Relaxed structures from a DFT study of an ordered monolayer of the thiol C8H18S (R-SH → RS* + ½ H2, R = octyl) on bare Au(111)

They can include metastable forms, forms that only their symmetry keeps from distorting, and reference structures, such as a clean host or a free molecule. Many lattices were held, and may come from another functional. Learned potentials proposed many of the starting structures, and made any amorphous part.

A slab (20 Au, 16 C, 34 H and 2 S atoms), relaxed in rev-vdW-DF2 with the first 10 atoms held:
72
Lattice="-1.4497 7.5328 0 -4.3491 -2.5109 0 0 0 36" pbc="T T F"
Au -4.349 -0.837 1
Au -1.45 -0.837 1
Au -2.899 1.674 1
Au -4.349 4.185 1
Au -1.45 4.185 1
Au -2.899 -1.674 3.367
Au -4.349 0.837 3.367
Au -1.45 0.837 3.367
Au -2.899 3.348 3.367
Au -1.45 5.859 3.367
Au -2.86 -0.032 5.742
Au -4.332 2.512 5.713
Au -2.849 5.023 5.75
Au -4.347 -2.497 5.809
Au -1.368 2.517 5.765
Au -2.846 1.723 8.021
Au -4.286 4.168 8.079
Au -1.358 -0.744 8.223
Au -1.409 4.244 8.186
Au -4.319 -0.766 8.286
S -2.796 -1.014 10.237
S -1.599 3.901 10.525
H -3.094 1.364 10.673
H -1.572 6.312 10.793
C -2.557 0.552 11.189
H -1.476 0.779 11.155
H -4.367 3.083 11.276
C -1.115 5.467 11.333
H -4.156 0.302 12.608
C -3.055 0.394 12.623
H -2.711 5.361 12.77
C -1.607 5.423 12.776
H -2.968 2.523 13.029
H -2.664 -0.543 13.06
H -0.031 0.03 13.097
H -1.251 4.496 13.264
C -2.633 1.581 13.5
H -1.528 1.637 13.525
C -5.506 4.12 13.597
H -4.401 4.158 13.619
H -4.27 1.499 14.916
C -3.164 1.506 14.934
H -2.803 6.591 14.995
C -1.697 6.585 15.025
H -2.943 3.621 15.338
H -4.369 -1.347 15.433
H -2.867 0.545 15.392
H -1.417 5.621 15.49
C -2.679 2.658 15.816
C -4.108 -2.312 15.907
H -1.574 2.64 15.866
H -4.452 5.198 15.957
C -3.249 2.625 17.235
H -4.353 2.662 17.186
H -1.439 0.188 17.264
C -0.335 0.151 17.321
H -2.982 4.729 17.64
H -4.418 -0.263 17.75
H -3.003 1.656 17.709
H -1.543 6.708 17.783
C -2.747 3.763 18.124
C -4.188 -1.234 18.227
H -1.645 3.719 18.189
H -3.087 -1.28 18.302
C -3.343 3.735 19.53
H -4.443 3.764 19.495
C -0.451 1.231 19.625
H -1.551 1.256 19.575
H -3.057 2.817 20.067
H -3.004 4.592 20.134
H -4.473 -0.428 20.243
H -0.168 0.307 20.154

A slab (20 Au, 16 C, 34 H and 2 S atoms), relaxed in rev-vdW-DF2 with the first 10 atoms held:
72
Lattice="-1.4497 7.5328 0 -4.3491 -2.5109 0 0 0 36" pbc="T T F"
Au -4.349 -0.837 1
Au -1.45 -0.837 1
Au -2.899 1.674 1
Au -4.349 4.185 1
Au -1.45 4.185 1
Au -2.899 -1.674 3.367
Au -4.349 0.837 3.367
Au -1.45 0.837 3.367
Au -2.899 3.348 3.367
Au -1.45 5.859 3.367
Au -2.827 -0.009 5.694
Au -5.736 4.943 5.7
Au -4.276 2.466 5.789
Au -1.424 2.542 5.755
Au -2.852 5.012 5.857
Au -4.251 -0.913 7.954
Au -2.756 1.649 8.183
Au -4.241 4.158 8.176
Au -2.843 6.628 8.18
Au -1.265 4.047 8.298
S -2.256 0.257 10.232
S -5.124 3.145 10.244
H -4.25 -1.83 10.654
H -2.751 2.899 10.748
H -0.908 2.071 11.134
C -0.835 0.97 11.162
H -3.42 4.466 11.245
C -3.601 3.375 11.254
C -0.851 0.439 12.594
H -2.255 6.867 12.564
H -3.763 1.76 12.679
C -3.761 2.866 12.679
H -4.528 5.729 12.937
H -1.807 0.698 13.082
H -1.656 3.139 13.105
H -4.736 3.182 13.092
C -4.033 -1.524 13.421
H -4.059 -0.417 13.405
H -2.665 4.515 13.536
C -2.629 3.408 13.556
C -4.043 -2.008 14.872
H -5.432 4.419 14.893
H -2.611 1.824 15.03
C -2.67 2.93 15.005
H -3.389 5.871 15.237
H -0.664 0.756 15.339
H -4.92 0.764 15.38
H -3.646 3.188 15.456
C -2.909 -1.418 15.709
H -2.98 -0.313 15.686
C -1.542 3.521 15.848
H -1.611 4.626 15.823
H -4.266 4.544 17.198
C -4.348 5.648 17.165
H -1.459 1.94 17.317
C -1.542 3.044 17.299
H -2.251 6.04 17.492
H -3.868 -1.645 17.639
H -3.798 0.916 17.651
H -2.516 3.276 17.767
H -1.861 -0.168 17.963
C -3.214 6.264 17.984
C -4.765 1.134 18.138
H -4.858 2.236 18.141
C -3.176 5.786 19.435
H -3.109 4.687 19.488
H -4.675 -0.482 19.599
C -4.747 0.617 19.576
H -2.635 -1.447 19.978
H -2.311 6.2 19.976
H -3.893 1.021 20.143
H -1.318 3.407 20.113

A slab (20 Au, 16 C, 34 H and 2 S atoms), relaxed in rev-vdW-DF2 with the first 10 atoms held:
72
Lattice="-1.4497 7.5328 0 -4.3491 -2.5109 0 0 0 36" pbc="T T F"
Au -4.349 -0.837 1
Au -1.45 -0.837 1
Au -2.899 1.674 1
Au -4.349 4.185 1
Au -1.45 4.185 1
Au -2.899 -1.674 3.367
Au -4.349 0.837 3.367
Au -1.45 0.837 3.367
Au -2.899 3.348 3.367
Au -1.45 5.859 3.367
Au -4.288 2.5 5.748
Au -1.394 2.466 5.724
Au -2.886 5.012 5.742
Au -2.835 0.015 5.774
Au -5.736 4.992 5.803
Au -1.424 4.115 8.045
Au -4.153 -0.711 8.096
Au -2.982 1.814 8.216
Au -2.835 6.467 8.158
Au -4.394 4.18 8.258
S -1.35 0.857 9.736
S -4.363 3.492 10.58
H -2.004 3.931 11
H -2.957 5.421 11.03
C -2.955 4.367 11.354
C -1.385 1.05 11.571
H -3.603 -1.23 11.777
H -4.494 0.308 11.764
H -2.335 1.562 11.796
H -1.435 0.018 11.953
C -4.522 -0.733 12.139
C -3.078 4.263 12.873
H -3.112 3.197 13.17
H -4.047 4.69 13.192
H -0.971 4.537 13.297
H -1.9 6.026 13.311
C -1.939 4.963 13.617
C -4.578 -0.762 13.673
H -0.254 0.693 14.008
H -1.185 2.19 14.012
H -2.461 -0.487 14.052
H -3.396 1.012 14.07
C -3.423 -0.051 14.379
C -2.076 4.869 15.136
H -2.102 3.803 15.438
H -3.051 5.289 15.449
H -4.326 2.66 15.561
H -5.286 4.137 15.587
C -3.532 -0.138 15.904
C -5.301 3.07 15.886
H -3.553 -1.204 16.204
H -4.506 0.278 16.225
H -1.43 0.164 16.333
H -2.391 1.642 16.367
C -2.407 0.573 16.655
C -1.062 5.484 17.407
H -1.06 4.418 17.709
H -2.038 5.886 17.737
H -3.312 3.321 17.782
H -4.303 4.774 17.835
C -4.285 3.709 18.134
C -2.531 0.46 18.177
H -2.508 -0.608 18.466
H -3.523 0.832 18.491
H -0.435 0.858 18.638
H -1.476 2.295 18.711
C -1.436 1.215 18.93
C -4.366 3.599 19.657
H -1.534 1.093 20.021
H -4.29 2.549 19.985
H -5.325 3.994 20.033
H -3.555 4.162 20.148

A slab (12 Au, 8 C, 17 H and 1 S atoms), relaxed in rev-vdW-DF2 with the first 6 atoms held:
38
Lattice="0 5.0219 0 -4.3491 -2.5109 0 0 0 36" pbc="T T F"
Au -1.45 -0.837 1
Au -2.899 1.674 1
Au 0 1.674 1
Au -2.899 -1.674 3.367
Au -1.45 0.837 3.367
Au 0 3.348 3.367
Au -4.348 2.481 5.724
Au -2.846 0.019 5.772
Au -1.5 2.526 5.772
Au -4.344 -0.813 7.975
Au -1.51 -0.765 8.266
Au -2.841 1.755 8.277
S -4.34 1.557 10.241
H -0.684 1.36 10.498
C -0.123 0.654 11.13
H -3.451 -1.457 11.259
H -1.789 -0.076 12.295
C -0.836 0.462 12.464
H -1.773 2.405 12.462
C -1.134 1.804 13.137
H -0.227 4.846 13.132
H -0.194 2.38 13.248
H -2.742 1.07 14.387
H -2.797 -1.435 14.466
C -1.812 1.662 14.499
C -2.141 3.007 15.144
H -1.162 1.076 15.177
H -1.21 3.601 15.238
H -3.741 2.308 16.429
H -3.77 -0.197 16.465
C -2.804 2.894 16.517
C -3.114 -0.77 17.145
H -2.177 -0.187 17.22
H -2.149 2.317 17.197
C -3.763 -0.873 18.523
H -0.357 1.067 18.477
H -3.993 0.121 18.939
H -3.1 -1.39 19.237

A slab (12 Au, 8 C, 17 H and 1 S atoms), relaxed in rev-vdW-DF2 with the first 6 atoms held:
38
Lattice="0 5.0219 0 -4.3491 -2.5109 0 0 0 36" pbc="T T F"
Au -1.45 -0.837 1
Au -2.899 1.674 1
Au 0 1.674 1
Au -2.899 -1.674 3.367
Au -1.45 0.837 3.367
Au 0 3.348 3.367
Au -0.041 0.021 5.727
Au -2.926 -0.047 5.773
Au -1.425 2.556 5.777
Au -2.92 1.676 7.982
Au -4.337 -0.781 8.27
Au -1.504 4.132 8.289
S -0.526 0.311 10.224
H -2.559 1.617 10.579
C -1.801 1.162 11.234
H -3.079 -0.518 11.679
H -1.271 1.986 11.746
C -2.432 0.192 12.228
H -1.642 -0.417 12.707
H -4.005 1.545 12.843
C -3.226 0.918 13.316
H -2.556 1.621 13.848
H -0.215 1.794 13.811
C -3.86 -0.036 14.329
H -3.076 -0.691 14.756
H -1.028 3.844 15.045
C -0.231 3.2 15.465
H -3.871 1.381 15.962
H -1.53 1.553 16.018
C -0.83 2.257 16.51
H -0.027 1.628 16.939
H -2.363 3.605 17.212
C -1.552 2.988 17.642
H -0.854 3.701 18.118
H -2.823 1.32 18.25
C -2.12 2.042 18.698
H -1.317 1.461 19.182
H -2.659 2.59 19.487

A slab (28 Au, 16 C, 34 H and 2 S atoms), relaxed in rev-vdW-DF2 with the first 14 atoms held:
80
Lattice="-2.8994 10.0437 0 -4.3491 -2.5109 0 0 0 36" pbc="T T F"
Au -4.349 -0.837 1
Au -1.45 -0.837 1
Au -2.899 1.674 1
Au -4.349 4.185 1
Au -1.45 4.185 1
Au -5.799 6.696 1
Au -2.899 6.696 1
Au -2.899 -1.674 3.367
Au -4.349 0.837 3.367
Au -1.45 0.837 3.367
Au -5.799 3.348 3.367
Au -2.899 3.348 3.367
Au -4.349 5.859 3.367
Au -2.899 8.37 3.367
Au -4.324 -2.445 5.733
Au -4.316 7.526 5.707
Au -2.915 0.03 5.77
Au -1.449 2.481 5.797
Au -4.297 2.561 5.78
Au -5.802 4.984 5.806
Au -2.905 5.044 5.756
Au -1.381 4.208 8.025
Au -4.245 9.192 8.038
Au -5.751 6.747 8.053
Au -4.281 -0.874 8.298
Au -2.773 1.745 8.303
Au -4.327 4.149 8.296
Au -2.83 6.774 8.292
S -3.236 0.266 10.234
S -3.436 5.394 10.255
H -5.595 6.536 10.454
H -5.318 1.479 10.638
C -4.819 6.2 11.167
C -4.522 1.066 11.28
H -3.91 8.147 11.328
H -3.48 2.935 11.489
H -5.267 5.408 11.794
H -4.964 0.255 11.888
C -4.302 7.361 12.003
C -3.886 2.146 12.147
H -3.334 -1.743 12.298
H -5.732 3.188 12.572
H -3.45 7.019 12.623
H -3.026 1.722 12.698
C -5.381 7.953 12.914
H -1.574 -0.137 13.074
C -4.879 2.763 13.136
H -3.819 4.64 13.363
H -5.778 7.164 13.582
C -1.935 -0.936 13.752
H -5.308 1.972 13.784
C -4.244 3.848 14.009
H -3.826 0.03 14.206
H -3.942 8.757 14.309
H -6.096 4.875 14.446
H -3.383 3.422 14.56
C -2.94 -0.357 14.747
H -1.97 1.569 14.961
C -5.228 4.466 15.002
H -4.203 6.363 15.218
H -3.317 -1.166 15.4
C -2.339 0.751 15.612
H -5.64 3.671 15.654
C -4.623 5.57 15.868
H -1.442 0.359 16.131
H -4.196 1.728 16.133
H -6.494 6.573 16.26
H -3.766 5.164 16.44
C -3.307 1.319 16.649
C -5.631 6.188 16.838
H -2.287 3.232 16.916
H -4.625 8.111 17.056
H -3.681 0.494 17.284
C -2.673 2.397 17.527
H -6.037 5.396 17.493
C -5.038 7.309 17.69
H -1.822 1.99 18.099
H -3.394 2.813 18.248
H -4.216 6.934 18.322
H -5.793 7.76 18.354

A slab (28 Au, 16 C, 34 H and 2 S atoms), relaxed in rev-vdW-DF2 with the first 14 atoms held:
80
Lattice="-2.8994 10.0437 0 -4.3491 -2.5109 0 0 0 36" pbc="T T F"
Au -4.349 -0.837 1
Au -1.45 -0.837 1
Au -2.899 1.674 1
Au -4.349 4.185 1
Au -1.45 4.185 1
Au -5.799 6.696 1
Au -2.899 6.696 1
Au -2.899 -1.674 3.367
Au -4.349 0.837 3.367
Au -1.45 0.837 3.367
Au -5.799 3.348 3.367
Au -2.899 3.348 3.367
Au -4.349 5.859 3.367
Au -2.899 8.37 3.367
Au -4.335 2.531 5.747
Au -5.752 5.012 5.715
Au -4.305 7.586 5.744
Au -4.35 -2.494 5.77
Au -2.894 -0.051 5.787
Au -1.385 2.544 5.775
Au -2.88 4.995 5.802
Au -2.8 1.651 8.011
Au -5.663 6.656 8.055
Au -2.822 6.736 8.086
Au -4.169 4.232 8.246
Au -4.135 -0.851 8.349
Au -1.331 4.057 8.26
Au -4.222 9.144 8.282
S -5.223 3.091 10.137
S -0.771 0.456 10.299
H -3.302 1.648 10.597
H -6.448 6.135 10.576
C -3.996 2.237 11.218
C -6.931 6.847 11.265
H -1.078 3.199 11.648
H -3.419 3.03 11.725
H -6.145 7.458 11.737
H -4.4 8.363 11.818
H -2.733 6.618 12.057
C -4.754 1.364 12.208
C -3.446 8.64 12.301
H -3.333 -0.242 12.476
H -5.396 2.008 12.837
C -2.817 7.363 12.871
C -3.841 0.519 13.098
H -3.706 9.34 13.117
H -6.132 5.046 13.215
H -3.042 1.149 13.531
H -3.359 4.69 13.597
H -4.714 6.768 13.711
H -1.165 1.86 13.787
C -3.651 6.79 14.019
C -4.631 -0.146 14.223
H -3.602 -2.038 14.418
C -3.24 5.384 14.454
H -2.161 5.372 14.707
H -5.034 0.639 14.891
H -3.609 7.477 14.887
C -3.844 -1.162 15.049
H -3.872 2.763 15.154
H -2.87 -0.731 15.352
H -5.125 4.926 15.41
C -4.045 4.859 15.644
H -1.291 0.612 16.005
C -3.705 3.419 16.03
C -0.257 0.888 16.293
H -2.627 3.345 16.261
H -6.813 6.378 16.319
H -3.886 5.523 16.517
H -4.708 -0.772 16.995
H -5.601 2.949 17.007
C -6.857 7.239 17.013
C -4.519 2.913 17.22
H -5.806 7.484 17.254
H -4.262 1.873 17.478
H -4.337 3.534 18.113
H -4.309 9.117 18.065
C -3.253 9.348 18.285
H -2.807 8.459 18.757
H -0.343 0.121 19.025

A slab (28 Au, 16 C, 34 H and 2 S atoms), relaxed in rev-vdW-DF2 with the first 14 atoms held:
80
Lattice="-7.2484 2.5109 0 -5.7987 -5.0219 0 0 0 36" pbc="T T F"
Au -8.698 -3.348 1
Au -5.799 -3.348 1
Au -10.148 -0.837 1
Au -7.248 -0.837 1
Au -4.349 -0.837 1
Au -1.45 -0.837 1
Au -5.799 1.674 1
Au -7.248 -4.185 3.367
Au -11.598 -1.674 3.367
Au -8.698 -1.674 3.367
Au -5.799 -1.674 3.367
Au -2.899 -1.674 3.367
Au -7.248 0.837 3.367
Au -4.349 0.837 3.367
Au -4.34 -2.576 5.736
Au -8.716 -0.057 5.746
Au -5.794 -0.029 5.731
Au -7.251 2.473 5.735
Au -10.174 -2.567 5.827
Au -7.285 -2.518 5.777
Au -2.899 0.005 5.754
Au -5.897 -3.404 8.142
Au -4.336 -0.987 8.072
Au -7.23 -0.889 8.11
Au -1.497 -0.901 8.11
Au -10.23 -0.883 8.212
Au -5.913 1.693 8.213
Au -8.786 -3.562 8.303
S -9.163 -1.937 10.162
S -6.143 0.088 10.154
H -1.861 -1.363 10.71
H -4.942 -3.692 10.813
H -10.865 -3.165 11.349
H -0.749 -0.096 11.256
H -3.71 -2.593 11.423
C -10.395 -2.18 11.492
C -8.391 1.415 11.51
C -4.18 -3.575 11.609
C -7.274 0.387 11.577
H -7.693 -0.606 11.805
H -3.765 -0.239 12.309
H -6.726 -2.714 12.433
H -9.779 -2.229 12.408
H -6.579 0.649 12.394
H -8.376 -4.064 12.839
C -1.841 -1.077 12.877
C -4.827 -3.586 12.995
H -5.519 -1.539 12.955
C -2.963 -0.056 13.052
H -9.484 0.422 13.088
C -5.925 -2.542 13.18
H -12.484 -2.08 13.21
H -1.079 -0.895 13.661
H -4.039 -3.421 13.758
H -8.423 -1.686 14.115
H -5.459 0.771 14.09
C -3.524 -0.118 14.476
H -10.041 -3.099 14.639
C -6.507 -2.566 14.595
H -7.213 -0.518 14.638
H -3.91 -1.137 14.666
H -6.907 -3.576 14.806
C -7.603 -1.531 14.844
C -4.618 0.895 14.799
H -2.692 0.016 15.196
H -5.689 -2.414 15.326
H -10.124 -0.746 15.766
H -7.099 1.649 15.843
C -5.144 0.762 16.228
C -8.173 -1.581 16.262
H -5.505 -0.271 16.381
H -8.965 0.456 16.36
H -8.533 -2.605 16.469
H -11.7 -2.227 16.478
C -9.307 -0.582 16.488
C -6.259 1.756 16.551
H -4.307 0.89 16.94
H -7.361 -1.396 16.989
H -9.732 -0.67 17.501
H -6.657 1.608 17.567
